Relaxed structures from a DFT study of SiF2 adsorbed on amorphous SiO2 with 4.1 OH per nm²

They can include metastable forms and reference structures, such as a clean host or a free molecule. Learned potentials proposed many of the starting structures, and made any amorphous part.

A slab (F2H12O60Si30), relaxed in r2SCAN+rVV10 with the first 34 atoms held:
104
Lattice="12.0481 0 0 -0.1842 12.0409 0 0 0 28" pbc="T T F"
H 6.495 8.504 5
H 1.397 2.37 5.221
H 5.891 4.253 5.189
H 11.44 11.547 5.236
O 0.269 11.591 5.618
O 0.771 2.226 5.933
O 8.161 3.645 6.092
H 10.633 4.226 6.212
Si 6.606 3.958 6.436
Si 6.571 8.685 6.449
Si 0.771 0.764 6.654
O 7.192 10.182 6.744
H 2.94 4.14 6.884
Si 9.444 3.98 7.027
O 5.941 2.668 7.147
O 7.549 7.546 7.092
O 5.076 8.57 7.086
O 2.237 0.405 7.21
O 6.488 5.182 7.481
O 9.145 0.083 7.704
O 11.695 0.874 7.784
O 9.067 5.368 7.81
O 3.884 10.753 7.875
O 9.703 2.679 7.951
Si 7.654 6.183 7.968
Si 7.948 10.878 8
Si 3.326 0.06 8.346
Si 10.2 1.178 8.301
Si 4.285 9.267 8.312
O 8.806 9.659 8.647
O 2.967 8.441 8.835
O 6.863 11.426 9.101
O 5.329 9.28 9.562
O 2.308 11.819 9.685
Si 3.009 4.296 8.33
O 3.002 5.892 8.462
O 4.472 1.166 8.662
Si 5.362 2.519 8.665
O 4.38 3.75 8.986
O 1.805 3.589 9.156
O 7.317 6.419 9.534
Si 2.848 7.021 9.575
O 6.532 2.645 9.797
O 10.347 1.09 9.902
Si 9.201 9.473 10.215
O 1.408 6.787 10.29
O 10.691 9.982 10.497
O 11.733 3.269 10.556
O 4.134 7.03 10.577
Si 1.3 3.305 10.672
O 8.997 7.96 10.713
Si 7.108 11.487 10.708
O 9.054 3.177 10.786
Si 10.461 2.348 10.925
Si 4.959 8.403 10.912
O 7.947 0.871 11.025
Si 7.613 2.444 10.988
Si 7.65 7.086 10.96
Si 2.015 0.278 11.143
O 8.191 10.37 11.101
O 1.953 1.911 11.22
O 0.343 11.768 11.363
O 6.406 8 11.491
O 1.697 4.566 11.648
O 5.879 11.318 11.748
Si 1.184 6.114 11.755
Si 11.444 10.555 11.807
O 3.969 9.26 11.851
O 7.93 6.043 12.16
O 0.247 9.29 12.348
O 2.771 11.623 12.269
O 10.74 1.803 12.408
O 11.722 6.127 12.365
O 7.123 2.771 12.506
O 1.974 7.158 12.73
O 10.403 11.204 12.886
Si 3.369 10.277 12.961
Si 1.182 8.445 13.373
Si 5.951 11.275 13.401
Si 10.326 0.667 13.487
O 8.743 0.917 13.743
Si 8.239 6.457 13.712
O 9.703 7.173 13.739
H 8.037 10.506 13.732
Si 7.401 1.815 13.804
Si 11.199 6.605 13.848
O 2.286 9.494 13.885
O 7.12 10.268 13.911
O 4.568 10.679 13.946
O 6.217 0.746 13.956
H 7.04 8.325 14.177
O 7.112 7.378 14.371
O 0.155 7.753 14.429
O 8.364 5.08 14.593
O 11.175 0.795 14.84
H 7.629 3.786 14.876
H 9.265 4.928 14.939
O 11.075 5.335 14.863
O 7.398 2.823 15.104
H 11.831 4.842 15.185
H 10.813 1.394 15.509
F 9.704 2.688 16.268
F 8.086 0.838 16.57
Si 8.182 2.425 16.92

A slab (F2H12O60Si30), relaxed in r2SCAN+rVV10 with the first 34 atoms held:
104
Lattice="12.0481 0 0 -0.1842 12.0409 0 0 0 28" pbc="T T F"
H 6.495 8.504 5
H 1.397 2.37 5.221
H 5.891 4.253 5.189
H 11.44 11.547 5.236
O 0.269 11.591 5.618
O 0.771 2.226 5.933
O 8.161 3.645 6.092
H 10.633 4.226 6.212
Si 6.606 3.958 6.436
Si 6.571 8.685 6.449
Si 0.771 0.764 6.654
O 7.192 10.182 6.744
H 2.94 4.14 6.884
Si 9.444 3.98 7.027
O 5.941 2.668 7.147
O 7.549 7.546 7.092
O 5.076 8.57 7.086
O 2.237 0.405 7.21
O 6.488 5.182 7.481
O 9.145 0.083 7.704
O 11.695 0.874 7.784
O 9.067 5.368 7.81
O 3.884 10.753 7.875
O 9.703 2.679 7.951
Si 7.654 6.183 7.968
Si 7.948 10.878 8
Si 3.326 0.06 8.346
Si 10.2 1.178 8.301
Si 4.285 9.267 8.312
O 8.806 9.659 8.647
O 2.967 8.441 8.835
O 6.863 11.426 9.101
O 5.329 9.28 9.562
O 2.308 11.819 9.685
Si 3.008 4.297 8.331
O 2.999 5.892 8.467
O 4.472 1.165 8.661
Si 5.361 2.519 8.665
O 4.381 3.75 8.986
O 1.805 3.589 9.158
O 7.316 6.42 9.533
Si 2.846 7.023 9.579
O 6.53 2.638 9.802
O 10.347 1.089 9.901
Si 9.202 9.472 10.214
O 1.408 6.789 10.297
O 10.693 9.982 10.492
O 11.734 3.266 10.561
O 4.134 7.031 10.579
Si 1.302 3.307 10.675
O 8.998 7.959 10.713
Si 7.11 11.488 10.706
O 9.053 3.179 10.775
Si 10.459 2.349 10.923
Si 4.961 8.403 10.913
O 7.953 0.869 11.034
Si 7.616 2.443 10.989
Si 7.652 7.084 10.961
Si 2.015 0.28 11.143
O 8.192 10.369 11.101
O 1.956 1.913 11.221
O 0.342 11.775 11.364
O 6.408 8 11.491
O 1.697 4.568 11.65
O 5.877 11.322 11.741
Si 1.184 6.116 11.763
Si 11.446 10.555 11.802
O 3.974 9.262 11.854
O 7.931 6.036 12.154
O 0.257 9.296 12.338
O 2.773 11.624 12.268
O 10.72 1.802 12.408
O 11.723 6.131 12.377
O 7.139 2.77 12.512
O 1.975 7.161 12.737
O 10.396 11.197 12.876
Si 3.372 10.28 12.962
Si 1.184 8.452 13.373
Si 5.956 11.273 13.393
Si 10.336 0.658 13.487
H 8.033 10.444 13.608
Si 8.243 6.441 13.709
O 9.7 7.172 13.736
O 8.759 0.911 13.791
Si 7.415 1.816 13.809
Si 11.2 6.615 13.86
O 2.289 9.5 13.887
O 7.129 10.264 13.89
O 4.573 10.687 13.945
O 6.234 0.741 13.956
H 7.035 8.303 14.176
O 7.11 7.356 14.368
O 0.152 7.774 14.429
O 8.375 5.056 14.569
O 11.224 0.768 14.817
H 7.651 3.774 14.904
O 11.092 5.362 14.89
H 9.242 4.937 15.001
O 7.422 2.803 15.119
H 11.849 4.96 15.317
H 10.943 1.443 15.451
F 9.818 2.776 16.129
Si 8.364 2.353 16.855
F 8 3.84 17.382

A slab (F2H12O60Si30), relaxed in r2SCAN+rVV10 with the first 34 atoms held:
104
Lattice="12.0481 0 0 -0.1842 12.0409 0 0 0 28" pbc="T T F"
H 6.495 8.504 5
H 1.397 2.37 5.221
H 5.891 4.253 5.189
H 11.44 11.547 5.236
O 0.269 11.591 5.618
O 0.771 2.226 5.933
O 8.161 3.645 6.092
H 10.633 4.226 6.212
Si 6.606 3.958 6.436
Si 6.571 8.685 6.449
Si 0.771 0.764 6.654
O 7.192 10.182 6.744
H 2.94 4.14 6.884
Si 9.444 3.98 7.027
O 5.941 2.668 7.147
O 7.549 7.546 7.092
O 5.076 8.57 7.086
O 2.237 0.405 7.21
O 6.488 5.182 7.481
O 9.145 0.083 7.704
O 11.695 0.874 7.784
O 9.067 5.368 7.81
O 3.884 10.753 7.875
O 9.703 2.679 7.951
Si 7.654 6.183 7.968
Si 7.948 10.878 8
Si 3.326 0.06 8.346
Si 10.2 1.178 8.301
Si 4.285 9.267 8.312
O 8.806 9.659 8.647
O 2.967 8.441 8.835
O 6.863 11.426 9.101
O 5.329 9.28 9.562
O 2.308 11.819 9.685
Si 3.007 4.296 8.331
O 2.999 5.892 8.465
O 4.473 1.166 8.663
Si 5.362 2.521 8.666
O 4.379 3.75 8.986
O 1.804 3.588 9.158
O 7.316 6.419 9.534
Si 2.846 7.022 9.578
O 6.534 2.652 9.797
O 10.352 1.092 9.902
Si 9.2 9.473 10.215
O 1.408 6.789 10.296
O 10.692 9.981 10.491
O 11.736 3.267 10.566
O 4.134 7.031 10.578
Si 1.304 3.306 10.676
O 8.996 7.96 10.714
Si 7.111 11.491 10.706
O 9.059 3.176 10.802
Si 10.467 2.344 10.932
Si 4.96 8.403 10.912
O 7.958 0.873 11.004
Si 7.616 2.444 10.987
Si 7.651 7.085 10.96
Si 2.017 0.279 11.143
O 8.19 10.37 11.103
O 1.958 1.912 11.222
O 0.345 11.77 11.359
O 6.407 8.001 11.49
O 1.702 4.567 11.649
Si 1.186 6.113 11.761
Si 11.452 10.55 11.799
O 5.884 11.339 11.753
O 3.975 9.264 11.853
O 7.927 6.04 12.158
O 0.263 9.287 12.329
O 2.773 11.624 12.27
O 10.751 1.786 12.412
O 11.724 6.128 12.371
O 7.115 2.752 12.507
O 1.979 7.155 12.737
O 10.412 11.19 12.882
Si 3.37 10.278 12.962
Si 1.184 8.445 13.37
Si 5.951 11.278 13.405
Si 10.317 0.653 13.481
H 8.026 10.457 13.626
O 8.724 0.864 13.701
Si 8.238 6.457 13.709
O 9.701 7.172 13.736
Si 7.41 1.801 13.803
Si 11.2 6.606 13.856
O 2.287 9.496 13.885
O 7.122 10.264 13.9
O 4.568 10.682 13.948
O 6.22 0.739 13.991
H 7.041 8.334 14.162
O 7.114 7.388 14.362
O 0.15 7.768 14.424
O 8.342 5.081 14.587
O 11.122 0.847 14.854
H 7.681 3.762 14.865
O 11.083 5.353 14.88
O 7.475 2.793 15.104
H 9.191 4.953 15.053
H 11.833 4.902 15.27
H 10.578 0.971 15.644
F 8.902 1.111 16.572
F 9.43 3.505 16.622
Si 8.173 2.52 17.024

A slab (F2H12O60Si30), relaxed in r2SCAN+rVV10 with the first 34 atoms held:
104
Lattice="12.0481 0 0 -0.1842 12.0409 0 0 0 28" pbc="T T F"
H 6.495 8.504 5
H 1.397 2.37 5.221
H 5.891 4.253 5.189
H 11.44 11.547 5.236
O 0.269 11.591 5.618
O 0.771 2.226 5.933
O 8.161 3.645 6.092
H 10.633 4.226 6.212
Si 6.606 3.958 6.436
Si 6.571 8.685 6.449
Si 0.771 0.764 6.654
O 7.192 10.182 6.744
H 2.94 4.14 6.884
Si 9.444 3.98 7.027
O 5.941 2.668 7.147
O 7.549 7.546 7.092
O 5.076 8.57 7.086
O 2.237 0.405 7.21
O 6.488 5.182 7.481
O 9.145 0.083 7.704
O 11.695 0.874 7.784
O 9.067 5.368 7.81
O 3.884 10.753 7.875
O 9.703 2.679 7.951
Si 7.654 6.183 7.968
Si 7.948 10.878 8
Si 3.326 0.06 8.346
Si 10.2 1.178 8.301
Si 4.285 9.267 8.312
O 8.806 9.659 8.647
O 2.967 8.441 8.835
O 6.863 11.426 9.101
O 5.329 9.28 9.562
O 2.308 11.819 9.685
Si 3.016 4.301 8.326
O 3.023 5.897 8.451
O 4.473 1.163 8.658
Si 5.363 2.515 8.668
O 4.381 3.745 8.989
O 1.798 3.611 9.146
O 7.326 6.42 9.535
Si 2.857 7.018 9.571
O 6.529 2.621 9.806
O 10.357 1.105 9.903
Si 9.197 9.474 10.215
O 1.416 6.776 10.279
O 10.681 10.008 10.5
O 11.736 3.291 10.559
O 4.144 7.025 10.571
Si 1.31 3.316 10.664
O 9.005 7.963 10.715
Si 7.105 11.495 10.704
O 9.04 3.189 10.777
Si 10.454 2.385 10.898
Si 4.965 8.398 10.912
O 7.976 0.864 11.031
Si 7.607 2.436 11.007
Si 7.66 7.08 10.967
Si 2.022 0.283 11.146
O 8.183 10.368 11.108
O 1.958 1.915 11.181
O 0.341 11.785 11.389
O 6.416 8.001 11.487
O 1.713 4.566 11.645
Si 1.19 6.112 11.75
O 5.864 11.334 11.725
Si 11.448 10.561 11.807
O 3.976 9.246 11.858
O 7.945 6.044 12.165
O 2.783 11.608 12.249
O 10.72 1.832 12.397
O 11.727 6.123 12.35
O 0.229 9.298 12.361
O 7.126 2.752 12.518
O 1.975 7.167 12.715
O 10.383 11.21 12.895
Si 3.369 10.269 12.959
H 7.96 10.312 13.337
Si 10.25 0.682 13.402
Si 1.175 8.437 13.374
Si 5.944 11.275 13.379
Si 8.253 6.452 13.726
O 9.714 7.188 13.737
O 8.733 0.932 13.811
Si 11.2 6.576 13.846
O 7.136 10.261 13.836
Si 7.361 1.858 13.879
O 2.275 9.497 13.881
O 4.57 10.672 13.943
O 6.22 0.725 13.958
F 1.616 1.535 14.052
H 7.022 8.316 14.146
O 7.118 7.379 14.368
O 0.15 7.742 14.422
O 8.382 5.096 14.616
O 11.22 0.97 14.741
H 11.707 4.526 14.817
O 11.097 5.303 14.84
H 9.301 4.953 14.915
Si 0.602 2.362 14.998
H 7.577 3.704 15.07
O 7.322 2.763 15.183
H 11.214 0.361 15.491
F 0.887 1.671 16.429

A slab (F2H12O60Si30), relaxed in r2SCAN+rVV10 with the first 34 atoms held:
104
Lattice="12.0481 0 0 -0.1842 12.0409 0 0 0 28" pbc="T T F"
H 6.495 8.504 5
H 1.397 2.37 5.221
H 5.891 4.253 5.189
H 11.44 11.547 5.236
O 0.269 11.591 5.618
O 0.771 2.226 5.933
O 8.161 3.645 6.092
H 10.633 4.226 6.212
Si 6.606 3.958 6.436
Si 6.571 8.685 6.449
Si 0.771 0.764 6.654
O 7.192 10.182 6.744
H 2.94 4.14 6.884
Si 9.444 3.98 7.027
O 5.941 2.668 7.147
O 7.549 7.546 7.092
O 5.076 8.57 7.086
O 2.237 0.405 7.21
O 6.488 5.182 7.481
O 9.145 0.083 7.704
O 11.695 0.874 7.784
O 9.067 5.368 7.81
O 3.884 10.753 7.875
O 9.703 2.679 7.951
Si 7.654 6.183 7.968
Si 7.948 10.878 8
Si 3.326 0.06 8.346
Si 10.2 1.178 8.301
Si 4.285 9.267 8.312
O 8.806 9.659 8.647
O 2.967 8.441 8.835
O 6.863 11.426 9.101
O 5.329 9.28 9.562
O 2.308 11.819 9.685
Si 3.034 4.314 8.324
O 3.071 5.911 8.432
O 4.471 1.163 8.659
Si 5.37 2.51 8.67
O 4.383 3.739 8.993
O 1.806 3.666 9.167
O 7.323 6.423 9.535
Si 2.872 7.014 9.565
O 6.529 2.621 9.81
O 10.361 1.104 9.901
Si 9.2 9.479 10.216
O 1.431 6.709 10.258
O 11.728 3.295 10.539
O 10.682 10.016 10.501
O 4.139 7.034 10.587
Si 1.29 3.319 10.657
O 9.009 7.963 10.71
Si 7.112 11.495 10.706
O 9.04 3.191 10.759
Si 10.448 2.377 10.908
Si 4.968 8.409 10.916
O 7.975 0.866 11.03
Si 7.613 2.438 11.009
Si 7.663 7.087 10.965
Si 2.014 0.287 11.138
O 8.178 10.362 11.101
O 1.964 1.929 11.186
O 0.336 11.807 11.381
O 6.414 8.003 11.489
O 1.693 4.545 11.713
O 5.871 11.334 11.73
Si 1.181 6.128 11.755
O 3.972 9.273 11.844
Si 11.417 10.6 11.817
O 7.946 6.051 12.165
O 2.775 11.646 12.268
O 10.724 1.854 12.398
O 11.722 6.146 12.352
O 0.226 9.34 12.36
O 7.141 2.766 12.519
O 1.97 7.209 12.682
O 10.361 11.256 12.877
Si 3.381 10.293 12.954
Si 1.174 8.48 13.36
Si 5.964 11.292 13.384
Si 10.314 0.732 13.49
H 8.043 10.476 13.602
Si 8.251 6.461 13.724
O 9.712 7.195 13.736
O 8.757 0.963 13.828
Si 11.204 6.62 13.847
O 6.233 0.745 13.948
Si 7.39 1.871 13.883
O 2.287 9.52 13.874
O 7.139 10.276 13.87
O 4.582 10.689 13.936
Si 2.723 3.572 13.951
F 1.548 2.451 14.055
H 7.048 8.338 14.145
O 7.12 7.396 14.361
O 0.165 7.773 14.415
F 1.862 4.79 14.606
O 8.377 5.107 14.617
H 0.012 1.348 14.723
O 11.203 0.921 14.819
H 9.276 4.941 14.945
O 11.123 5.348 14.857
H 7.544 3.719 15.073
H 11.95 4.911 15.088
O 7.277 2.785 15.181

A slab (F2H12O60Si30), relaxed in r2SCAN+rVV10 with the first 34 atoms held:
104
Lattice="12.0481 0 0 -0.1842 12.0409 0 0 0 28" pbc="T T F"
H 6.495 8.504 5
H 1.397 2.37 5.221
H 5.891 4.253 5.189
H 11.44 11.547 5.236
O 0.269 11.591 5.618
O 0.771 2.226 5.933
O 8.161 3.645 6.092
H 10.633 4.226 6.212
Si 6.606 3.958 6.436
Si 6.571 8.685 6.449
Si 0.771 0.764 6.654
O 7.192 10.182 6.744
H 2.94 4.14 6.884
Si 9.444 3.98 7.027
O 5.941 2.668 7.147
O 7.549 7.546 7.092
O 5.076 8.57 7.086
O 2.237 0.405 7.21
O 6.488 5.182 7.481
O 9.145 0.083 7.704
O 11.695 0.874 7.784
O 9.067 5.368 7.81
O 3.884 10.753 7.875
O 9.703 2.679 7.951
Si 7.654 6.183 7.968
Si 7.948 10.878 8
Si 3.326 0.06 8.346
Si 10.2 1.178 8.301
Si 4.285 9.267 8.312
O 8.806 9.659 8.647
O 2.967 8.441 8.835
O 6.863 11.426 9.101
O 5.329 9.28 9.562
O 2.308 11.819 9.685
Si 2.988 4.287 8.337
O 2.913 5.876 8.511
O 4.463 1.173 8.658
Si 5.355 2.525 8.667
O 4.375 3.763 8.977
O 1.799 3.532 9.148
O 7.302 6.431 9.525
Si 2.837 7.034 9.604
O 6.508 2.629 9.817
O 10.347 1.086 9.907
Si 9.214 9.456 10.218
O 1.419 6.88 10.377
O 11.701 3.292 10.545
O 4.149 7.016 10.57
O 10.71 9.933 10.564
Si 1.275 3.301 10.666
O 8.982 7.948 10.724
Si 7.119 11.485 10.699
O 9.017 3.178 10.77
Si 10.428 2.369 10.896
Si 4.957 8.403 10.899
Si 7.577 2.447 11.027
Si 7.622 7.086 10.961
O 7.93 0.871 11.071
O 8.221 10.386 11.088
Si 2.029 0.253 11.161
O 1.855 1.88 11.229
O 6.405 8.04 11.483
O 0.436 11.597 11.505
O 1.693 4.58 11.613
O 5.876 11.253 11.699
Si 1.094 6.109 11.769
O 3.921 9.247 11.791
Si 11.385 10.503 11.925
O 11.578 5.934 12.164
O 7.811 6.025 12.152
O 2.914 11.71 12.232
O 10.706 1.867 12.412
O 7.109 2.799 12.537
O -0.051 9.211 12.688
O 1.688 7.12 12.907
Si 3.415 10.31 12.896
O 10.291 11.282 12.861
Si 5.989 11.244 13.348
H 10.674 3.509 13.367
Si 10.27 0.728 13.499
H 8.109 10.505 13.494
Si 1.114 8.511 13.579
Si 10.895 5.789 13.65
Si 8.045 6.424 13.735
O 9.638 6.8 13.787
O 2.26 9.611 13.761
O 7.23 10.314 13.843
O 6.207 0.711 13.866
O 8.739 1.048 13.87
Si 7.323 1.871 13.882
O 10.332 4.264 13.868
O 4.637 10.587 13.901
H 7.129 8.507 14.065
O 7.09 7.566 14.296
H 8.585 4.547 14.643
O 7.812 5.133 14.687
O 11.242 0.82 14.78
O 0.555 8.083 15.035
O 7.181 2.697 15.237
H 7.027 3.655 15.192
Si 0.151 6.552 15.416
H 11.005 1.375 15.524
F 1.445 5.708 15.746
F 11.337 6.589 16.735
